Relaxed structures from a DFT study of Cr on Al's site at the antiphase boundary on (111) in Al3Sc (Pm-3m)

They can include metastable forms and reference structures, such as a clean host or a free molecule. Learned potentials proposed many of the starting structures, and made any amorphous part.

A guest at one site (Al89CrSc30, net moment 4 μB), relaxed in r2SCAN:
120
Lattice="8.6692 -5.0052 0 0 10.0104 0 -1.3245 -0.7647 23.8138" pbc="T T T"
Al 8.586 -3.413 1.203
Sc 5.695 -3.329 1.201
Al 4.265 -0.854 1.204
Al 7.165 -0.87 1.202
Sc 2.829 1.633 1.201
Al 5.742 1.675 1.202
Al 1.393 4.12 1.204
Al 4.321 4.135 1.202
Cr 7.164 4.136 1.204
Sc -0.036 6.596 1.201
Al 2.829 6.64 1.202
Al 1.338 9.142 1.203
Al 7.162 -4.231 3.533
Al -0.082 8.318 3.533
Sc 2.831 -1.702 3.556
Al 5.721 -1.712 3.579
Al 1.388 0.802 3.572
Al 4.268 0.799 3.571
Al 7.168 0.804 3.567
Sc -0.059 3.303 3.556
Al 2.826 3.297 3.571
Sc 5.696 3.289 3.595
Al 1.378 5.811 3.579
Al 4.28 5.806 3.567
Al 4.273 -2.532 5.934
Al 7.175 -2.535 5.929
Sc -0.058 -0.034 5.944
Al 2.83 -0.037 5.931
Sc 5.723 -0.035 5.943
Al 1.383 2.469 5.931
Al 4.278 2.47 5.944
Al 7.171 2.468 5.929
Al -0.057 4.966 5.934
Sc 2.831 4.974 5.943
Al 5.723 4.976 5.929
Al 1.392 7.481 5.929
Sc 5.724 -3.37 8.307
Al 1.382 -0.865 8.303
Al 4.293 -0.86 8.301
Al 7.162 -0.866 8.302
Al -0.058 1.629 8.303
Sc 2.833 1.636 8.311
Al 5.72 1.625 8.305
Al 1.402 4.148 8.301
Al 4.267 4.141 8.305
Al 7.183 4.147 8.301
Sc -0.056 6.642 8.307
Al 2.831 6.636 8.302
Sc 2.85 -1.69 10.578
Sc -0.039 3.314 10.578
Sc 5.741 3.314 10.576
Al 1.397 0.807 10.719
Al 7.176 0.806 10.723
Al 4.286 5.812 10.723
Al 7.187 -4.188 10.776
Al 5.745 -1.693 10.776
Al 4.297 0.816 10.777
Al 2.856 3.313 10.777
Al 1.407 5.822 10.776
Al -0.033 8.318 10.776
Al 4.371 -2.479 13.08
Al 0.048 0.028 13.13
Al 2.927 0.02 13.079
Al 5.828 0.029 13.134
Al 1.481 2.525 13.079
Al 7.26 2.525 13.079
Al 0.038 5.025 13.08
Al 2.939 5.033 13.134
Al 5.817 5.025 13.079
Sc 7.264 -2.479 13.281
Sc 4.375 2.526 13.282
Sc 1.485 7.53 13.281
Sc 4.392 -0.801 15.545
Sc 1.502 4.204 15.545
Sc 7.281 4.203 15.545
Al 5.823 -3.312 15.556
Al 1.505 -0.795 15.552
Al 7.284 -0.793 15.553
Al 0.064 1.7 15.552
Al 2.932 1.693 15.556
Al 5.844 1.699 15.554
Al 4.394 4.212 15.554
Al 0.043 6.699 15.556
Al 2.955 6.705 15.553
Al 7.283 -4.133 17.923
Al 2.94 -1.641 17.919
Al 5.838 -1.635 17.926
Sc 1.504 0.869 17.909
Al 4.393 0.868 17.927
Sc 7.283 0.868 17.913
Al 0.049 3.366 17.919
Al 2.948 3.37 17.927
Al 5.828 3.365 17.921
Al 1.503 5.873 17.926
Sc 4.393 5.873 17.913
Al 0.062 8.374 17.923
Al 4.394 -2.461 20.279
Sc 7.283 -2.466 20.299
Al 0.064 0.037 20.276
Al 2.956 0.034 20.281
Al 5.837 0.037 20.291
Al 1.507 2.543 20.281
Sc 4.395 2.537 20.3
Al 7.283 2.536 20.283
Al 0.066 5.036 20.279
Al 2.951 5.036 20.291
Al 5.838 5.039 20.283
Sc 1.506 7.541 20.299
Al 7.281 -0.797 22.646
Al 2.947 1.701 22.649
Sc 7.306 4.218 22.613
Al 2.95 6.704 22.646
Al 5.838 -3.306 22.653
Al 1.506 -0.8 22.654
Sc 4.392 -0.802 22.653
Al 0.06 1.705 22.654
Al 5.836 1.729 22.692
Sc 1.502 4.204 22.653
Al 4.415 4.19 22.692
Al 0.056 6.709 22.653

A guest at one site (Al89CrSc30, net moment 3.7 μB), relaxed in r2SCAN:
120
Lattice="8.6692 -5.0052 0 0 10.0104 0 -1.3245 -0.7647 23.8138" pbc="T T T"
Sc 5.723 -3.374 1.202
Al 1.389 -0.871 1.206
Al 4.278 -0.87 1.206
Al 7.168 -0.871 1.204
Al -0.057 1.633 1.205
Sc 2.833 1.632 1.201
Al 5.723 1.632 1.205
Al 1.388 4.135 1.205
Al 4.279 4.135 1.205
Al 7.168 4.135 1.206
Sc -0.056 6.638 1.201
Al 2.832 6.639 1.206
Al 7.164 -4.207 3.573
Sc 2.835 -1.703 3.562
Al 5.724 -1.71 3.572
Al 1.39 0.799 3.572
Al 4.274 0.8 3.575
Al 7.172 0.8 3.569
Sc -0.057 3.301 3.556
Al 2.832 3.299 3.573
Sc 5.723 3.298 3.56
Al 1.384 5.807 3.573
Al 4.282 5.805 3.572
Al -0.057 8.302 3.574
Al 4.283 -2.532 5.934
Al 7.177 -2.535 5.933
Sc -0.055 -0.037 5.947
Al 2.839 -0.039 5.941
Sc 5.727 -0.038 5.939
Al 1.388 2.472 5.926
Al 4.291 2.472 5.943
Al 7.167 2.465 5.934
Al -0.054 4.971 5.929
Sc 2.835 4.976 5.945
Al 5.724 4.969 5.93
Al 1.397 7.478 5.938
Sc 5.732 -3.375 8.308
Al 1.383 -0.866 8.312
Al 7.162 -0.867 8.298
Al -0.055 1.628 8.308
Sc 2.819 1.649 8.293
Al 5.704 1.611 8.338
Al 4.272 4.145 8.301
Al 7.181 4.137 8.297
Al 1.406 4.153 8.305
Sc -0.055 6.638 8.31
Al 2.838 6.645 8.303
Al 4.309 -0.833 8.354
Sc 2.843 -1.715 10.599
Sc -0.044 3.321 10.574
Sc 5.752 3.34 10.587
Al 1.442 0.811 10.735
Cr 4.289 0.831 10.748
Al 7.129 0.807 10.709
Al 4.291 5.816 10.723
Al 7.193 -4.178 10.774
Al 5.733 -1.671 10.766
Al 2.872 3.3 10.773
Al 1.396 5.813 10.774
Al -0.038 8.318 10.777
Al 4.37 -2.487 13.084
Al 0.051 0.024 13.123
Al 2.941 0.027 13.052
Al 5.779 0.025 13.062
Al 1.47 2.543 13.084
Al 7.251 2.529 13.081
Al 0.009 5.031 13.078
Al 2.916 5.036 13.113
Al 5.817 5.028 13.084
Sc 7.262 -2.486 13.28
Sc 4.361 2.54 13.275
Sc 1.476 7.528 13.286
Al 7.275 -0.793 15.547
Al 2.931 1.691 15.55
Al 5.841 1.696 15.54
Sc 1.493 4.208 15.541
Sc 7.284 4.204 15.546
Al 5.821 -3.314 15.556
Al 1.507 -0.794 15.552
Sc 4.39 -0.807 15.551
Al 0.063 1.7 15.553
Al 4.391 4.211 15.554
Al 0.037 6.698 15.557
Al 2.951 6.703 15.554
Al 7.283 -4.137 17.926
Al 2.938 -1.642 17.92
Al 5.837 -1.638 17.927
Sc 1.504 0.866 17.912
Al 4.391 0.87 17.923
Sc 7.278 0.866 17.91
Al 0.048 3.365 17.918
Al 2.947 3.37 17.924
Al 5.827 3.364 17.918
Al 1.5 5.874 17.924
Sc 4.393 5.872 17.913
Al 0.058 8.373 17.925
Al 4.396 -2.466 20.284
Sc 7.286 -2.469 20.3
Al 0.058 0.032 20.287
Al 2.956 0.032 20.283
Al 5.837 0.032 20.286
Al 1.506 2.541 20.282
Sc 4.396 2.536 20.299
Al 7.285 2.54 20.284
Al 0.064 5.037 20.282
Al 2.948 5.037 20.285
Al 5.845 5.036 20.283
Sc 1.505 7.541 20.3
Al 5.841 -3.304 22.652
Al 1.507 -0.801 22.653
Sc 4.396 -0.801 22.655
Al 7.286 -0.802 22.652
Al 0.061 1.703 22.652
Al 2.952 1.701 22.652
Al 5.84 1.702 22.653
Sc 1.507 4.204 22.655
Al 4.396 4.204 22.652
Sc 7.287 4.204 22.655
Al 0.062 6.707 22.653
Al 2.95 6.707 22.653

A guest at one site (Al89CrSc30, net moment 3.3 μB), relaxed in r2SCAN:
120
Lattice="8.6692 -5.0052 0 0 10.0104 0 -1.3245 -0.7647 23.8138" pbc="T T T"
Sc 5.719 -3.372 1.2
Al 1.385 -0.869 1.204
Al 4.274 -0.869 1.204
Al 7.165 -0.87 1.203
Al -0.06 1.634 1.204
Sc 2.829 1.634 1.2
Al 5.719 1.634 1.202
Al 1.385 4.136 1.204
Al 4.275 4.136 1.202
Al 7.165 4.137 1.204
Sc -0.061 6.639 1.2
Al 2.829 6.64 1.203
Al 7.161 -4.205 3.575
Sc 2.829 -1.702 3.561
Al 5.721 -1.71 3.576
Al 1.386 0.8 3.573
Al 4.271 0.799 3.574
Al 7.167 0.8 3.57
Sc -0.06 3.301 3.561
Al 2.828 3.299 3.574
Sc 5.718 3.302 3.557
Al 1.379 5.81 3.576
Al 4.277 5.807 3.57
Al -0.061 8.304 3.575
Al 4.281 -2.538 5.931
Al 7.18 -2.534 5.943
Al 2.832 -0.036 5.944
Sc 5.722 -0.035 5.943
Al 1.384 2.47 5.944
Al 4.284 2.474 5.941
Al 7.169 2.472 5.933
Al -0.057 4.976 5.931
Sc 2.831 4.973 5.943
Al 5.725 4.973 5.933
Al 1.396 7.485 5.943
Sc -0.054 -0.031 5.956
Sc 5.728 -3.372 8.312
Al 4.292 -0.863 8.301
Al 7.16 -0.866 8.3
Sc 2.842 1.641 8.306
Al 5.721 1.628 8.306
Al 1.399 4.148 8.301
Al 4.27 4.14 8.306
Al 7.182 4.146 8.3
Sc -0.056 6.647 8.312
Al 2.831 6.634 8.3
Al 1.37 -0.831 8.374
Al -0.035 1.602 8.374
Sc 2.878 -1.731 10.583
Sc 5.748 3.319 10.574
Sc -0.06 3.358 10.583
Al 7.179 0.836 10.717
Al 4.313 5.799 10.717
Al 7.239 -4.188 10.771
Al 5.749 -1.695 10.769
Al 4.278 0.795 10.753
Al 2.828 3.308 10.753
Al 1.407 5.826 10.769
Al -0.008 8.363 10.771
Cr 1.433 0.827 10.979
Al 4.375 -2.502 13.078
Al 0.033 0.019 13.142
Al 2.939 -0.015 13.087
Al 5.819 0.014 13.094
Al 7.252 2.527 13.07
Al 1.457 2.553 13.087
Al 0.021 5.04 13.078
Al 2.922 5.032 13.094
Al 5.814 5.017 13.07
Sc 4.346 2.509 13.245
Sc 7.272 -2.491 13.273
Sc 1.478 7.543 13.273
Al 5.816 -3.313 15.545
Sc 4.388 -0.802 15.531
Al 7.277 -0.794 15.545
Al 2.93 1.692 15.55
Al 5.842 1.701 15.532
Sc 1.5 4.201 15.531
Al 4.395 4.209 15.532
Sc 7.287 4.207 15.532
Al 0.039 6.694 15.545
Al 2.951 6.699 15.545
Al 1.505 -0.796 15.555
Al 0.063 1.701 15.555
Al 7.281 -4.137 17.918
Al 2.94 -1.641 17.914
Al 5.836 -1.635 17.915
Sc 1.503 0.868 17.916
Al 4.391 0.869 17.916
Sc 7.28 0.868 17.906
Al 0.049 3.367 17.914
Al 2.948 3.369 17.916
Al 5.828 3.365 17.906
Al 1.502 5.872 17.915
Sc 4.392 5.871 17.906
Al 0.057 8.374 17.918
Al 4.394 -2.466 20.278
Sc 7.284 -2.469 20.293
Al 0.055 0.032 20.284
Al 2.954 0.032 20.28
Al 5.836 0.033 20.28
Al 1.505 2.542 20.28
Sc 4.394 2.537 20.292
Al 7.283 2.54 20.279
Al 0.062 5.038 20.278
Al 2.947 5.038 20.28
Al 5.841 5.037 20.279
Sc 1.504 7.542 20.293
Al 5.838 -3.303 22.649
Al 7.284 -0.801 22.649
Al 2.949 1.703 22.649
Al 5.838 1.702 22.649
Al 4.393 4.205 22.649
Al 0.059 6.708 22.649
Al 2.948 6.708 22.649
Al 1.504 -0.802 22.65
Sc 4.394 -0.801 22.65
Al 0.058 1.704 22.65
Sc 1.503 4.206 22.65
Sc 7.283 4.205 22.652

A guest at one site (Al89CrSc30, net moment 3.9 μB), relaxed in r2SCAN:
120
Lattice="8.6692 -5.0052 0 0 10.0104 0 -1.3245 -0.7647 23.8138" pbc="T T T"
Sc 5.72 -3.373 1.201
Al 1.385 -0.869 1.202
Al 4.276 -0.869 1.204
Al 7.165 -0.871 1.202
Al -0.06 1.633 1.204
Sc 2.83 1.632 1.202
Al 5.719 1.633 1.205
Al 1.383 4.136 1.203
Al 4.275 4.135 1.204
Al 7.164 4.136 1.206
Sc -0.062 6.639 1.199
Al 2.828 6.64 1.201
Al 7.155 -4.208 3.577
Sc 2.828 -1.702 3.556
Al 5.717 -1.706 3.569
Al 1.384 0.799 3.567
Al 4.269 0.806 3.579
Al 7.163 0.801 3.569
Sc -0.063 3.298 3.558
Al 2.829 3.295 3.571
Sc 5.716 3.302 3.562
Al 1.374 5.809 3.562
Al 4.278 5.806 3.569
Al -0.064 8.304 3.571
Al 4.275 -2.538 5.931
Al 7.167 -2.537 5.932
Sc -0.06 -0.035 5.94
Al 2.831 -0.029 5.926
Sc 5.721 -0.037 5.941
Al 1.388 2.471 5.935
Al 7.165 2.466 5.929
Al -0.061 4.97 5.932
Sc 2.807 4.984 5.902
Al 1.39 7.48 5.935
Al 4.283 2.499 5.979
Al 5.697 4.955 5.976
Sc 5.742 -3.328 8.315
Al 1.364 -0.878 8.301
Al 4.29 -0.857 8.297
Al 7.167 -0.85 8.299
Al -0.061 1.63 8.302
Sc 2.808 1.597 8.318
Al 5.698 1.66 8.301
Al 1.444 4.147 8.301
Cr 4.272 4.144 8.322
Al 7.137 4.146 8.295
Sc -0.058 6.64 8.308
Al 2.847 6.597 8.301
Sc 2.847 -1.686 10.571
Sc -0.041 3.319 10.574
Sc 5.746 3.306 10.608
Al 1.399 0.812 10.738
Al 7.171 0.802 10.713
Al 2.872 3.326 10.736
Al 4.275 5.798 10.671
Al 7.184 -4.189 10.778
Al 5.738 -1.699 10.782
Al 4.297 0.816 10.778
Al 1.396 5.831 10.778
Al -0.038 8.319 10.771
Al 4.369 -2.478 13.076
Al 0.047 0.026 13.133
Al 2.929 0.015 13.086
Al 5.828 0.023 13.127
Al 1.488 2.53 13.074
Al 7.261 2.521 13.087
Al 0.038 5.026 13.079
Al 2.942 5.029 13.104
Al 5.812 5.029 13.079
Sc 7.27 -2.48 13.282
Sc 4.376 2.521 13.287
Sc 1.482 7.533 13.281
Sc 1.51 4.203 15.54
Sc 7.283 4.204 15.549
Al 2.959 6.706 15.55
Al 5.826 -3.311 15.554
Al 1.507 -0.793 15.553
Sc 4.395 -0.8 15.551
Al 7.29 -0.794 15.552
Al 0.07 1.699 15.552
Al 2.937 1.692 15.56
Al 5.847 1.698 15.556
Al 4.397 4.213 15.553
Al 0.046 6.696 15.553
Al 7.285 -4.136 17.926
Al 2.941 -1.641 17.921
Al 5.843 -1.635 17.927
Sc 1.506 0.867 17.914
Al 4.396 0.869 17.928
Sc 7.287 0.868 17.913
Al 0.053 3.365 17.919
Al 2.953 3.369 17.925
Al 5.831 3.366 17.923
Al 1.506 5.874 17.925
Sc 4.397 5.874 17.912
Al 0.063 8.375 17.927
Al 4.398 -2.463 20.283
Sc 7.288 -2.467 20.3
Al 0.06 0.032 20.287
Al 2.955 0.033 20.284
Al 5.84 0.033 20.286
Al 1.508 2.541 20.283
Sc 4.397 2.537 20.301
Al 7.288 2.541 20.283
Al 0.067 5.038 20.282
Al 2.95 5.038 20.285
Al 5.846 5.038 20.283
Sc 1.508 7.542 20.3
Al 5.841 -3.302 22.652
Al 1.505 -0.801 22.653
Sc 4.396 -0.799 22.653
Al 7.285 -0.801 22.652
Al 0.06 1.702 22.653
Al 2.95 1.702 22.652
Al 5.839 1.703 22.653
Sc 1.506 4.204 22.652
Al 4.395 4.204 22.653
Sc 7.284 4.205 22.653
Al 0.061 6.707 22.65
Al 2.95 6.709 22.652

A guest at one site (Al89CrSc30, net moment 4 μB), relaxed in r2SCAN:
120
Lattice="8.6692 -5.0052 0 0 10.0104 0 -1.3245 -0.7647 23.8138" pbc="T T T"
Sc 5.744 -3.328 1.201
Al 4.274 -0.869 1.203
Al 7.175 -0.854 1.203
Al -0.06 1.635 1.203
Sc 2.805 1.591 1.201
Al 5.697 1.676 1.203
Al 1.433 4.137 1.204
Cr 4.276 4.137 1.204
Al 7.117 4.135 1.204
Sc -0.059 6.638 1.201
Al 2.852 6.597 1.203
Al 1.377 9.125 1.203
Al 2.849 3.313 3.533
Al 4.274 5.78 3.531
Al 7.156 -4.204 3.571
Sc 2.825 -1.703 3.555
Al 5.715 -1.711 3.579
Al 1.388 0.805 3.576
Al 4.268 0.804 3.57
Al 7.167 0.799 3.567
Sc -0.064 3.303 3.556
Sc 5.74 3.289 3.596
Al 1.378 5.807 3.574
Al -0.06 8.303 3.57
Al 4.272 -2.539 5.924
Al 7.176 -2.528 5.938
Sc -0.061 -0.031 5.943
Al 2.828 -0.039 5.933
Sc 5.716 -0.035 5.944
Al 1.387 2.472 5.924
Al 4.277 2.474 5.934
Al 7.169 2.466 5.94
Al -0.059 4.969 5.931
Sc 2.828 4.973 5.944
Al 5.717 4.977 5.929
Al 1.396 7.481 5.937
Sc 5.719 -3.369 8.307
Al 1.38 -0.864 8.304
Al 4.288 -0.859 8.299
Al 7.157 -0.866 8.304
Al -0.061 1.631 8.301
Sc 2.831 1.638 8.306
Al 5.719 1.626 8.304
Al 1.399 4.147 8.299
Al 4.266 4.141 8.303
Al 7.182 4.148 8.302
Sc -0.059 6.642 8.311
Al 2.828 6.635 8.303
Sc 2.849 -1.691 10.578
Sc -0.041 3.315 10.577
Sc 5.738 3.315 10.576
Al 1.395 0.807 10.72
Al 7.174 0.806 10.722
Al 4.284 5.812 10.721
Al 7.186 -4.188 10.776
Al 5.744 -1.692 10.775
Al 4.296 0.817 10.776
Al 2.854 3.313 10.776
Al 1.405 5.822 10.775
Al -0.036 8.32 10.778
Al 4.37 -2.48 13.08
Al 0.048 0.028 13.134
Al 2.927 0.018 13.079
Al 5.828 0.027 13.133
Al 1.48 2.525 13.078
Al 7.259 2.527 13.08
Al 0.038 5.023 13.079
Al 2.939 5.033 13.133
Al 5.817 5.024 13.08
Sc 7.264 -2.481 13.281
Sc 4.374 2.524 13.28
Sc 1.484 7.53 13.28
Sc 4.393 -0.801 15.546
Sc 1.503 4.203 15.545
Sc 7.283 4.203 15.546
Al 5.824 -3.313 15.557
Al 1.506 -0.794 15.553
Al 7.285 -0.795 15.553
Al 0.066 1.698 15.553
Al 2.934 1.692 15.556
Al 5.846 1.699 15.553
Al 4.395 4.212 15.553
Al 0.045 6.698 15.555
Al 2.956 6.704 15.552
Al 7.285 -4.138 17.926
Al 2.942 -1.639 17.921
Al 5.841 -1.637 17.924
Sc 1.508 0.867 17.912
Al 4.395 0.868 17.926
Sc 7.285 0.868 17.91
Al 0.05 3.364 17.919
Al 2.952 3.369 17.926
Al 5.832 3.366 17.922
Al 1.505 5.875 17.924
Sc 4.396 5.872 17.913
Al 0.062 8.376 17.925
Al 4.399 -2.461 20.279
Sc 7.288 -2.47 20.3
Al 0.058 0.031 20.282
Al 2.956 0.037 20.288
Al 5.837 0.032 20.284
Al 1.509 2.535 20.283
Sc 4.397 2.537 20.3
Al 7.286 2.543 20.281
Al 0.06 5.041 20.273
Al 2.955 5.039 20.286
Al 5.842 5.036 20.287
Sc 1.51 7.543 20.299
Al 5.839 -3.306 22.645
Al 1.508 -0.797 22.646
Sc 1.482 4.218 22.613
Sc 4.398 -0.802 22.654
Al 7.283 -0.801 22.654
Al 0.064 1.703 22.654
Al 2.952 1.728 22.692
Al 5.842 1.702 22.65
Al 4.374 4.191 22.691
Sc 7.287 4.204 22.654
Al 0.06 6.709 22.653
Al 2.951 6.705 22.654
